Relaxed structures from a DFT study of As on C's site at the coherent twin boundary on (111) in C (Fd-3m)

They can include metastable forms and reference structures, such as a clean host or a free molecule. Learned potentials proposed many of the starting structures, and made any amorphous part.

A guest at one site (AsC431), relaxed in r2SCAN:
432
Lattice="7.5515 -4.3599 0 0 8.7197 0 0 0 37.0507" pbc="T T T"
C 3.785 -2.185 1.515
C 6.276 -2.126 1.522
As 0.001 0 1.509
C 2.573 -0.012 1.522
C 5.035 0 1.517
C 6.256 2.138 1.522
C 1.277 2.233 1.522
C 3.767 2.175 1.515
C 4.98 4.348 1.522
C 0.001 4.37 1.515
C 2.518 4.36 1.517
C 1.297 6.497 1.522
C 5.033 -2.905 2.04
C 3.81 -0.733 2.034
C 6.282 -0.695 2.034
C 5.013 1.427 2.034
C 2.52 1.454 2.04
C 3.743 3.627 2.034
C 1.27 3.665 2.034
C 0.001 5.81 2.04
C 2.54 5.787 2.034
C 1.439 -0.831 2.107
C 0.001 1.661 2.107
C 6.114 3.529 2.107
C 5.032 -2.905 3.586
C 1.297 -0.749 3.622
C 3.786 -0.73 3.589
C 6.291 -0.717 3.589
C 5.027 1.446 3.589
C 0 1.497 3.622
C 2.521 1.455 3.586
C 1.262 3.643 3.589
C 3.766 3.63 3.589
C 6.256 3.611 3.622
C 0.001 5.81 3.586
C 2.525 5.806 3.589
C 6.284 -3.628 4.103
C 2.538 -1.465 4.128
C 5.038 -1.451 4.103
C 1.268 0.732 4.103
C 3.776 0.722 4.103
C 6.29 0.729 4.103
C 0.001 2.93 4.128
C 2.514 2.908 4.103
C 5.014 2.894 4.128
C 1.263 5.088 4.103
C 3.776 5.082 4.103
C 0.001 7.256 4.103
C 6.292 -3.632 5.645
C 5.037 -1.454 5.646
C 1.261 0.727 5.645
C 3.775 0.725 5.646
C 6.292 0.728 5.646
C 2.516 2.906 5.646
C 1.26 5.088 5.646
C 3.777 5.085 5.646
C 0.001 7.264 5.645
C 2.528 -1.46 5.657
C 0.001 2.919 5.657
C 5.024 2.9 5.657
C 3.781 -2.183 6.165
C 6.294 -2.177 6.161
C 0 0 6.155
C 2.52 -0.002 6.161
C 5.035 0 6.159
C 1.259 2.182 6.161
C 3.771 2.177 6.165
C 6.291 2.179 6.161
C 0 4.366 6.165
C 2.518 4.36 6.159
C 5.033 4.358 6.161
C 1.262 6.538 6.161
C 3.779 -2.182 7.701
C 6.293 -2.18 7.699
C 0 0 7.696
C 2.518 0 7.699
C 5.035 0 7.698
C 1.259 2.18 7.699
C 3.773 2.178 7.701
C 6.293 2.18 7.699
C 0 4.363 7.701
C 2.518 4.36 7.698
C 5.035 4.36 7.699
C 1.259 6.54 7.699
C 5.036 -2.907 8.217
C 1.259 -0.727 8.214
C 3.777 -0.727 8.215
C 6.293 -0.726 8.215
C 0 1.453 8.214
C 2.517 1.453 8.217
C 5.034 1.453 8.215
C 1.259 3.634 8.215
C 3.776 3.633 8.215
C 6.293 3.633 8.214
C 0.001 5.814 8.217
C 2.518 5.813 8.215
C 5.035 -2.907 9.778
C 1.259 -0.727 9.777
C 3.776 -0.727 9.778
C 6.293 -0.727 9.778
C 0.001 1.453 9.777
C 2.517 1.453 9.778
C 5.035 1.453 9.778
C 1.259 3.633 9.778
C 3.776 3.633 9.778
C 6.294 3.633 9.777
C 0.001 5.814 9.778
C 2.518 5.813 9.778
C 3.776 -2.18 10.294
C 6.294 -2.18 10.294
C 0.001 0 10.294
C 2.518 0 10.294
C 5.035 0 10.294
C 1.259 2.18 10.294
C 3.776 2.18 10.294
C 6.293 2.18 10.294
C 0.001 4.36 10.294
C 2.518 4.36 10.294
C 5.035 4.359 10.294
C 1.259 6.54 10.294
C 3.776 -2.18 11.832
C 6.294 -2.18 11.832
C 0.001 0 11.831
C 2.518 0 11.832
C 5.035 0 11.832
C 1.259 2.18 11.832
C 3.776 2.18 11.832
C 6.293 2.18 11.832
C 0.001 4.36 11.832
C 2.518 4.36 11.832
C 5.035 4.36 11.832
C 1.259 6.54 11.832
C 6.293 -3.633 12.344
C 2.518 -1.453 12.345
C 5.035 -1.453 12.345
C 1.259 0.726 12.344
C 3.776 0.726 12.345
C 6.293 0.727 12.345
C 0.001 2.906 12.345
C 2.518 2.906 12.345
C 5.035 2.906 12.345
C 1.259 5.086 12.345
C 3.776 5.086 12.345
C 0.001 7.266 12.344
C 6.293 -3.633 13.883
C 2.518 -1.453 13.883
C 5.035 -1.453 13.883
C 1.259 0.726 13.883
C 3.776 0.726 13.883
C 6.293 0.726 13.883
C 0.001 2.906 13.883
C 2.518 2.906 13.883
C 5.035 2.906 13.883
C 1.259 5.086 13.883
C 3.776 5.086 13.883
C 0.001 7.266 13.883
C 5.035 -2.907 14.396
C 1.259 -0.727 14.396
C 3.776 -0.727 14.396
C 6.293 -0.727 14.396
C 0.001 1.453 14.396
C 2.518 1.453 14.396
C 5.035 1.453 14.396
C 1.259 3.633 14.396
C 3.776 3.633 14.396
C 6.293 3.633 14.396
C 0.001 5.813 14.396
C 2.518 5.813 14.396
C 5.035 -2.907 15.935
C 1.259 -0.727 15.935
C 3.776 -0.727 15.935
C 6.293 -0.727 15.935
C 0.001 1.453 15.935
C 2.518 1.453 15.935
C 5.035 1.453 15.935
C 1.259 3.633 15.935
C 3.776 3.633 15.935
C 6.293 3.633 15.935
C 0.001 5.813 15.935
C 2.518 5.813 15.935
C 3.776 -2.18 16.448
C 6.293 -2.18 16.448
C 0.001 0 16.448
C 2.518 0 16.448
C 5.035 0 16.448
C 1.259 2.18 16.448
C 3.776 2.18 16.448
C 6.293 2.18 16.448
C 0.001 4.36 16.448
C 2.518 4.36 16.448
C 5.035 4.36 16.448
C 1.259 6.54 16.448
C 3.776 -2.18 17.986
C 6.293 -2.18 17.986
C 0.001 0 17.986
C 2.518 0 17.986
C 5.035 0 17.986
C 1.259 2.18 17.986
C 3.776 2.18 17.986
C 6.293 2.18 17.986
C 0.001 4.36 17.986
C 2.518 4.36 17.986
C 5.035 4.36 17.986
C 1.259 6.54 17.986
C 6.293 -3.633 18.499
C 2.518 -1.453 18.499
C 5.035 -1.453 18.499
C 1.259 0.726 18.499
C 3.776 0.726 18.499
C 6.293 0.726 18.499
C 0.001 2.906 18.499
C 2.518 2.906 18.499
C 5.035 2.906 18.499
C 1.259 5.086 18.499
C 3.776 5.086 18.499
C 0.001 7.266 18.499
C 6.293 -3.633 20.038
C 2.518 -1.453 20.038
C 5.035 -1.453 20.038
C 1.259 0.726 20.038
C 3.776 0.726 20.038
C 6.293 0.726 20.038
C 0.001 2.906 20.038
C 2.518 2.906 20.038
C 5.035 2.906 20.038
C 1.259 5.086 20.038
C 3.776 5.086 20.038
C 0.001 7.266 20.038
C 5.035 -2.907 20.551
C 1.259 -0.727 20.551
C 3.776 -0.727 20.551
C 6.293 -0.727 20.551
C 0.001 1.453 20.551
C 2.518 1.453 20.551
C 5.035 1.453 20.551
C 1.259 3.633 20.551
C 3.776 3.633 20.551
C 6.293 3.633 20.551
C 0.001 5.813 20.551
C 2.518 5.813 20.551
C 5.035 -2.907 22.09
C 1.259 -0.727 22.09
C 3.776 -0.727 22.09
C 6.293 -0.727 22.09
C 0.001 1.453 22.09
C 2.518 1.453 22.09
C 5.035 1.453 22.09
C 1.259 3.633 22.09
C 3.776 3.633 22.09
C 6.293 3.633 22.09
C 0.001 5.813 22.09
C 2.518 5.813 22.09
C 3.776 -2.18 22.602
C 6.293 -2.18 22.602
C 0.001 0 22.602
C 2.518 0 22.602
C 5.035 0 22.602
C 1.259 2.18 22.602
C 3.776 2.18 22.602
C 6.293 2.18 22.602
C 0.001 4.36 22.602
C 2.518 4.36 22.602
C 5.035 4.36 22.602
C 1.259 6.54 22.602
C 3.776 -2.18 24.141
C 6.293 -2.18 24.141
C 0.001 0 24.141
C 2.518 0 24.141
C 5.035 0 24.141
C 1.259 2.18 24.141
C 3.776 2.18 24.141
C 6.293 2.18 24.141
C 0.001 4.36 24.141
C 2.518 4.36 24.141
C 5.035 4.36 24.141
C 1.259 6.54 24.141
C 6.293 -3.633 24.654
C 2.518 -1.453 24.654
C 5.035 -1.453 24.654
C 1.259 0.726 24.654
C 3.776 0.727 24.654
C 6.293 0.726 24.654
C 0.001 2.906 24.654
C 2.518 2.906 24.654
C 5.035 2.906 24.654
C 1.259 5.086 24.654
C 3.776 5.086 24.654
C 0.001 7.266 24.654
C 6.293 -3.633 26.191
C 2.518 -1.453 26.191
C 5.035 -1.453 26.191
C 1.259 0.726 26.191
C 3.776 0.727 26.191
C 6.293 0.726 26.191
C 0.001 2.906 26.191
C 2.518 2.906 26.191
C 5.035 2.906 26.191
C 1.259 5.086 26.191
C 3.776 5.086 26.191
C 0.001 7.266 26.191
C 5.035 -2.907 26.708
C 1.259 -0.727 26.708
C 3.776 -0.727 26.708
C 6.293 -0.727 26.708
C 0.001 1.453 26.708
C 2.518 1.453 26.708
C 5.035 1.453 26.708
C 1.259 3.633 26.708
C 3.776 3.633 26.708
C 6.294 3.633 26.708
C 0.001 5.813 26.708
C 2.518 5.813 26.708
C 5.035 -2.907 28.271
C 1.259 -0.727 28.271
C 3.776 -0.727 28.271
C 6.293 -0.727 28.271
C 0.001 1.453 28.271
C 2.518 1.453 28.271
C 5.035 1.453 28.271
C 1.259 3.633 28.271
C 3.776 3.633 28.271
C 6.294 3.633 28.271
C 0.001 5.813 28.271
C 2.518 5.813 28.271
C 6.293 -3.633 28.787
C 2.517 -1.453 28.787
C 5.035 -1.453 28.787
C 1.259 0.727 28.787
C 3.777 0.727 28.787
C 6.293 0.726 28.787
C 0.001 2.906 28.787
C 2.518 2.907 28.787
C 5.035 2.907 28.787
C 1.259 5.086 28.787
C 3.776 5.086 28.787
C 0.001 7.266 28.787
C 6.293 -3.633 30.325
C 2.517 -1.453 30.324
C 5.034 -1.453 30.325
C 1.259 0.727 30.325
C 3.777 0.727 30.325
C 6.293 0.726 30.325
C 0.001 2.906 30.324
C 2.518 2.907 30.325
C 5.035 2.907 30.324
C 1.259 5.086 30.325
C 3.776 5.087 30.325
C 0.001 7.266 30.325
C 3.775 -2.179 30.837
C 6.293 -2.179 30.837
C 0.001 0 30.838
C 2.519 0 30.837
C 5.035 0 30.838
C 1.26 2.18 30.837
C 3.778 2.181 30.837
C 6.293 2.179 30.837
C 0.001 4.358 30.837
C 2.518 4.36 30.838
C 5.034 4.36 30.837
C 1.259 6.539 30.837
C 3.774 -2.179 32.375
C 6.292 -2.179 32.376
C 0.001 0 32.377
C 2.52 0.001 32.376
C 5.035 0 32.379
C 1.261 2.181 32.376
C 3.779 2.181 32.375
C 6.293 2.178 32.376
C 0.001 4.357 32.375
C 2.518 4.36 32.379
C 5.033 4.36 32.376
C 1.26 6.538 32.376
C 5.029 -2.904 32.885
C 1.261 -0.728 32.887
C 3.776 -0.726 32.892
C 6.293 -0.727 32.892
C 0.001 1.456 32.887
C 2.523 1.456 32.885
C 5.035 1.453 32.892
C 1.26 3.633 32.892
C 3.776 3.634 32.892
C 6.291 3.632 32.887
C 0.001 5.807 32.885
C 2.517 5.813 32.892
C 5.026 -2.902 34.42
C 1.265 -0.73 34.424
C 3.777 -0.726 34.435
C 6.292 -0.727 34.435
C 0.001 1.459 34.424
C 2.526 1.458 34.42
C 5.035 1.452 34.435
C 1.26 3.633 34.435
C 3.776 3.634 34.435
C 6.288 3.63 34.424
C 0.001 5.803 34.42
C 2.517 5.812 34.435
C 6.275 -3.623 34.918
C 2.52 -1.455 34.948
C 5.034 -1.452 34.948
C 1.278 0.737 34.918
C 3.778 0.727 34.948
C 6.293 0.725 34.948
C 0.001 2.909 34.948
C 2.519 2.908 34.948
C 5.032 2.905 34.948
C 1.26 5.085 34.948
C 3.775 5.087 34.948
C 0.001 7.245 34.918
C 6.272 -3.621 36.443
C 1.28 0.739 36.443
C 0.001 7.242 36.443
C 2.524 -1.457 36.495
C 5.035 -1.452 36.496
C 3.778 0.726 36.496
C 6.292 0.725 36.496
C 0.001 2.913 36.495
C 2.518 2.908 36.496
C 5.029 2.903 36.495
C 1.261 5.085 36.496
C 3.774 5.086 36.496
C 0.001 0 36.792
C 3.782 -2.183 37.015
C 6.296 -2.17 37.008
C 2.525 -0.007 37.008
C 5.035 0 37.014
C 1.257 2.19 37.008
C 3.771 2.177 37.015
C 6.284 2.177 37.008
C 0.001 4.366 37.015
C 2.518 4.36 37.014
C 5.027 4.353 37.008
C 1.269 6.536 37.008

A guest at one site (AsC431), relaxed in r2SCAN:
432
Lattice="7.5515 -4.3599 0 0 8.7197 0 0 0 37.0507" pbc="T T T"
C 3.771 -2.177 1.521
C 6.283 -2.177 1.528
C 2.525 0.007 1.528
C 5.035 0 1.522
C 1.269 2.183 1.528
C 3.782 2.183 1.521
C 6.295 2.17 1.528
C 0 4.354 1.521
C 2.518 4.36 1.522
C 5.027 4.367 1.528
C 1.257 6.53 1.528
C 0 0 1.743
C 5.029 -2.903 2.041
C 3.778 -0.726 2.04
C 6.292 -0.725 2.04
C 2.524 1.457 2.041
C 5.034 1.451 2.04
C 1.26 3.634 2.04
C 3.774 3.634 2.04
C 0 5.806 2.041
C 2.518 5.811 2.04
C 1.28 -0.739 2.093
C 0 1.478 2.093
C 6.272 3.621 2.093
C 5.032 -2.905 3.588
C 1.277 -0.737 3.617
C 3.778 -0.727 3.588
C 6.293 -0.725 3.588
C 0 1.475 3.617
C 2.52 1.455 3.588
C 5.034 1.452 3.588
C 1.26 3.635 3.588
C 3.774 3.633 3.588
C 6.275 3.623 3.617
C 0 5.81 3.588
C 2.519 5.812 3.588
C 6.288 -3.63 4.112
C 2.526 -1.458 4.116
C 5.035 -1.452 4.101
C 1.264 0.73 4.112
C 3.777 0.726 4.101
C 6.292 0.727 4.101
C 0 2.917 4.116
C 2.517 2.908 4.101
C 5.026 2.902 4.116
C 1.26 5.086 4.101
C 3.775 5.086 4.101
C 0 7.26 4.112
C 6.291 -3.632 5.649
C 5.035 -1.453 5.644
C 1.261 0.728 5.649
C 3.776 0.726 5.644
C 6.293 0.727 5.644
C 2.517 2.907 5.644
C 1.259 5.087 5.644
C 3.776 5.086 5.644
C 0 7.264 5.649
C 2.523 -1.456 5.651
C 0 2.913 5.651
C 5.029 2.904 5.651
C 3.778 -2.181 6.161
C 6.293 -2.178 6.16
C 0 0 6.158
C 2.52 -0.001 6.16
C 5.035 0 6.157
C 1.259 2.182 6.16
C 3.774 2.179 6.161
C 6.292 2.179 6.16
C 0 4.363 6.161
C 2.518 4.36 6.157
C 5.033 4.359 6.16
C 1.261 6.538 6.16
C 3.778 -2.181 7.698
C 6.293 -2.179 7.697
C 0 0 7.696
C 2.518 0 7.697
C 5.035 0 7.696
C 1.259 2.181 7.697
C 3.775 2.179 7.698
C 6.293 2.179 7.697
C 0 4.362 7.698
C 2.518 4.36 7.696
C 5.034 4.36 7.697
C 1.26 6.539 7.697
C 5.035 -2.907 8.214
C 1.259 -0.727 8.213
C 3.777 -0.727 8.213
C 6.293 -0.726 8.213
C 0 1.454 8.213
C 2.517 1.453 8.214
C 5.034 1.453 8.213
C 1.259 3.634 8.213
C 3.776 3.633 8.213
C 6.293 3.633 8.213
C 0 5.814 8.214
C 2.518 5.813 8.213
C 5.035 -2.907 9.777
C 1.259 -0.727 9.776
C 3.776 -0.727 9.776
C 6.293 -0.726 9.776
C 0 1.453 9.776
C 2.517 1.453 9.777
C 5.035 1.453 9.776
C 1.259 3.634 9.776
C 3.776 3.633 9.776
C 6.293 3.633 9.776
C 0 5.813 9.777
C 2.518 5.813 9.776
C 3.776 -2.18 10.293
C 6.293 -2.18 10.293
C 0 0 10.292
C 2.518 0 10.293
C 5.035 0 10.293
C 1.259 2.18 10.293
C 3.776 2.18 10.293
C 6.293 2.18 10.293
C 0 4.36 10.293
C 2.518 4.36 10.293
C 5.035 4.36 10.293
C 1.259 6.54 10.293
C 3.776 -2.18 11.83
C 6.293 -2.18 11.83
C 0 0 11.83
C 2.518 0 11.83
C 5.035 0 11.83
C 1.259 2.18 11.83
C 3.776 2.18 11.83
C 6.293 2.18 11.83
C 0 4.36 11.83
C 2.518 4.36 11.83
C 5.035 4.36 11.83
C 1.259 6.54 11.83
C 6.293 -3.633 12.343
C 2.518 -1.453 12.343
C 5.035 -1.453 12.343
C 1.259 0.727 12.343
C 3.776 0.727 12.343
C 6.293 0.727 12.343
C 0 2.907 12.343
C 2.518 2.907 12.343
C 5.035 2.907 12.343
C 1.259 5.087 12.343
C 3.776 5.087 12.343
C 0 7.267 12.343
C 6.293 -3.633 13.882
C 2.518 -1.453 13.882
C 5.035 -1.453 13.882
C 1.259 0.727 13.882
C 3.776 0.727 13.882
C 6.293 0.727 13.882
C 0 2.907 13.882
C 2.518 2.907 13.882
C 5.035 2.907 13.882
C 1.259 5.087 13.882
C 3.776 5.087 13.882
C 0 7.266 13.882
C 5.035 -2.907 14.395
C 1.259 -0.727 14.395
C 3.776 -0.727 14.395
C 6.293 -0.727 14.395
C 0 1.453 14.395
C 2.518 1.453 14.395
C 5.035 1.453 14.395
C 1.259 3.633 14.395
C 3.776 3.633 14.395
C 6.293 3.633 14.395
C 0 5.813 14.395
C 2.518 5.813 14.395
C 5.035 -2.907 15.933
C 1.259 -0.727 15.933
C 3.776 -0.727 15.933
C 6.293 -0.727 15.933
C 0 1.453 15.933
C 2.518 1.453 15.933
C 5.035 1.453 15.933
C 1.259 3.633 15.933
C 3.776 3.633 15.933
C 6.293 3.633 15.933
C 0 5.813 15.933
C 2.518 5.813 15.933
C 3.776 -2.18 16.446
C 6.293 -2.18 16.446
C 0 0 16.446
C 2.518 0 16.446
C 5.035 0 16.446
C 1.259 2.18 16.446
C 3.776 2.18 16.446
C 6.293 2.18 16.446
C 0 4.36 16.446
C 2.518 4.36 16.446
C 5.035 4.36 16.446
C 1.259 6.54 16.446
C 3.776 -2.18 17.985
C 6.293 -2.18 17.985
C 0 0 17.985
C 2.518 0 17.985
C 5.035 0 17.985
C 1.259 2.18 17.985
C 3.776 2.18 17.985
C 6.293 2.18 17.985
C 0 4.36 17.985
C 2.518 4.36 17.985
C 5.035 4.36 17.985
C 1.259 6.54 17.985
C 6.293 -3.633 18.498
C 2.518 -1.453 18.498
C 5.035 -1.453 18.498
C 1.259 0.727 18.498
C 3.776 0.727 18.498
C 6.293 0.727 18.498
C 0 2.907 18.498
C 2.518 2.907 18.498
C 5.035 2.907 18.498
C 1.259 5.087 18.498
C 3.776 5.087 18.498
C 0 7.266 18.498
C 6.293 -3.633 20.037
C 2.518 -1.453 20.037
C 5.035 -1.453 20.037
C 1.259 0.727 20.037
C 3.776 0.727 20.037
C 6.293 0.727 20.037
C 0 2.907 20.037
C 2.518 2.907 20.037
C 5.035 2.907 20.037
C 1.259 5.087 20.037
C 3.776 5.087 20.037
C 0 7.266 20.037
C 5.035 -2.907 20.549
C 1.259 -0.727 20.549
C 3.776 -0.727 20.549
C 6.293 -0.727 20.549
C 0 1.453 20.549
C 2.518 1.453 20.549
C 5.035 1.453 20.549
C 1.259 3.633 20.549
C 3.776 3.633 20.549
C 6.293 3.633 20.549
C 0 5.813 20.549
C 2.518 5.813 20.549
C 5.035 -2.907 22.088
C 1.259 -0.727 22.088
C 3.776 -0.727 22.088
C 6.293 -0.727 22.088
C 0 1.453 22.088
C 2.518 1.453 22.088
C 5.035 1.453 22.088
C 1.259 3.633 22.088
C 3.776 3.633 22.088
C 6.293 3.633 22.088
C 0 5.813 22.088
C 2.518 5.813 22.088
C 3.776 -2.18 22.601
C 6.293 -2.18 22.601
C 0 0 22.601
C 2.518 0 22.601
C 5.035 0 22.601
C 1.259 2.18 22.601
C 3.776 2.18 22.601
C 6.293 2.18 22.601
C 0 4.36 22.601
C 2.518 4.36 22.601
C 5.035 4.36 22.601
C 1.259 6.54 22.601
C 3.776 -2.18 24.14
C 6.293 -2.18 24.14
C 0 0 24.14
C 2.518 0 24.14
C 5.035 0 24.14
C 1.259 2.18 24.14
C 3.776 2.18 24.14
C 6.293 2.18 24.14
C 0 4.36 24.14
C 2.518 4.36 24.14
C 5.035 4.36 24.14
C 1.259 6.54 24.14
C 6.293 -3.633 24.652
C 2.518 -1.453 24.652
C 5.035 -1.453 24.653
C 1.259 0.727 24.652
C 3.776 0.727 24.653
C 6.293 0.727 24.653
C 0 2.907 24.652
C 2.518 2.907 24.653
C 5.035 2.907 24.652
C 1.259 5.086 24.653
C 3.776 5.087 24.653
C 0 7.266 24.652
C 6.293 -3.633 26.19
C 2.518 -1.453 26.19
C 5.035 -1.453 26.19
C 1.259 0.727 26.19
C 3.776 0.727 26.19
C 6.293 0.727 26.19
C 0 2.906 26.19
C 2.518 2.907 26.19
C 5.035 2.907 26.19
C 1.259 5.086 26.19
C 3.776 5.086 26.19
C 0 7.266 26.19
C 5.035 -2.907 26.707
C 1.259 -0.727 26.706
C 3.776 -0.727 26.706
C 6.293 -0.727 26.706
C 0 1.453 26.706
C 2.518 1.453 26.707
C 5.035 1.453 26.706
C 1.259 3.633 26.706
C 3.776 3.633 26.706
C 6.293 3.633 26.706
C 0 5.813 26.707
C 2.518 5.813 26.706
C 5.035 -2.907 28.27
C 1.259 -0.727 28.269
C 3.776 -0.727 28.269
C 6.293 -0.727 28.269
C 0 1.453 28.269
C 2.518 1.453 28.27
C 5.035 1.453 28.269
C 1.259 3.633 28.269
C 3.776 3.633 28.269
C 6.294 3.633 28.269
C 0 5.813 28.27
C 2.517 5.813 28.269
C 6.294 -3.633 28.786
C 2.517 -1.453 28.785
C 5.035 -1.453 28.786
C 1.259 0.726 28.786
C 3.776 0.727 28.786
C 6.293 0.726 28.786
C 0 2.906 28.785
C 2.518 2.907 28.786
C 5.035 2.907 28.785
C 1.259 5.086 28.786
C 3.776 5.086 28.786
C 0 7.267 28.786
C 6.293 -3.633 30.324
C 2.517 -1.453 30.321
C 5.034 -1.453 30.323
C 1.259 0.727 30.324
C 3.777 0.727 30.323
C 6.293 0.726 30.323
C 0 2.905 30.321
C 2.518 2.907 30.323
C 5.036 2.907 30.321
C 1.259 5.086 30.323
C 3.776 5.087 30.323
C 0 7.266 30.324
C 3.773 -2.178 30.834
C 6.293 -2.18 30.836
C 0 0 30.839
C 2.518 0 30.836
C 5.035 0 30.837
C 1.259 2.18 30.836
C 3.779 2.182 30.834
C 6.293 2.18 30.836
C 0 4.356 30.834
C 2.518 4.36 30.837
C 5.035 4.36 30.836
C 1.259 6.54 30.836
C 3.771 -2.177 32.371
C 6.291 -2.179 32.375
C 0 0 32.381
C 2.52 0.002 32.375
C 5.035 0 32.377
C 1.261 2.181 32.375
C 3.781 2.183 32.371
C 6.294 2.177 32.375
C 0 4.354 32.371
C 2.518 4.36 32.377
C 5.033 4.361 32.375
C 1.259 6.537 32.375
C 5.024 -2.9 32.879
C 1.261 -0.728 32.891
C 3.775 -0.725 32.89
C 6.292 -0.728 32.89
C 0 1.455 32.891
C 2.528 1.459 32.879
C 5.037 1.453 32.89
C 1.26 3.631 32.89
C 3.777 3.635 32.89
C 6.292 3.632 32.891
C 0 5.801 32.879
C 2.516 5.813 32.89
C 5.014 -2.895 34.408
C 1.268 -0.732 34.433
C 3.776 -0.722 34.433
C 6.29 -0.729 34.433
C 0 1.464 34.433
C 2.538 1.465 34.408
C 5.038 1.451 34.433
C 1.263 3.631 34.433
C 3.776 3.637 34.433
C 6.284 3.628 34.433
C 0 5.789 34.408
C 2.514 5.811 34.433
C 6.255 -3.611 34.914
C 5.027 -1.446 34.947
C 1.297 0.748 34.914
C 3.786 0.729 34.947
C 6.291 0.717 34.947
C 2.525 2.914 34.947
C 1.262 5.077 34.947
C 3.766 5.089 34.947
C 0 7.223 34.914
C 2.52 -1.455 34.95
C 0 2.91 34.95
C 5.032 2.905 34.95
C 6.113 -3.529 36.429
C 1.439 0.831 36.429
C 0 7.059 36.429
C 2.52 -1.455 36.496
C 5.013 -1.428 36.502
C 3.809 0.733 36.502
C 6.282 0.695 36.502
C 0 2.909 36.496
C 2.54 2.932 36.502
C 5.032 2.905 36.496
C 1.27 5.055 36.502
C 3.743 5.093 36.502
C 3.767 -2.175 37.021
C 6.256 -2.138 37.014
As 0 0 37.026
C 2.573 0.012 37.014
C 5.035 0 37.018
C 6.276 2.126 37.014
C 1.297 2.222 37.014
C 3.785 2.185 37.021
C 0 4.35 37.021
C 2.518 4.36 37.018
C 4.979 4.371 37.014
C 1.277 6.486 37.014
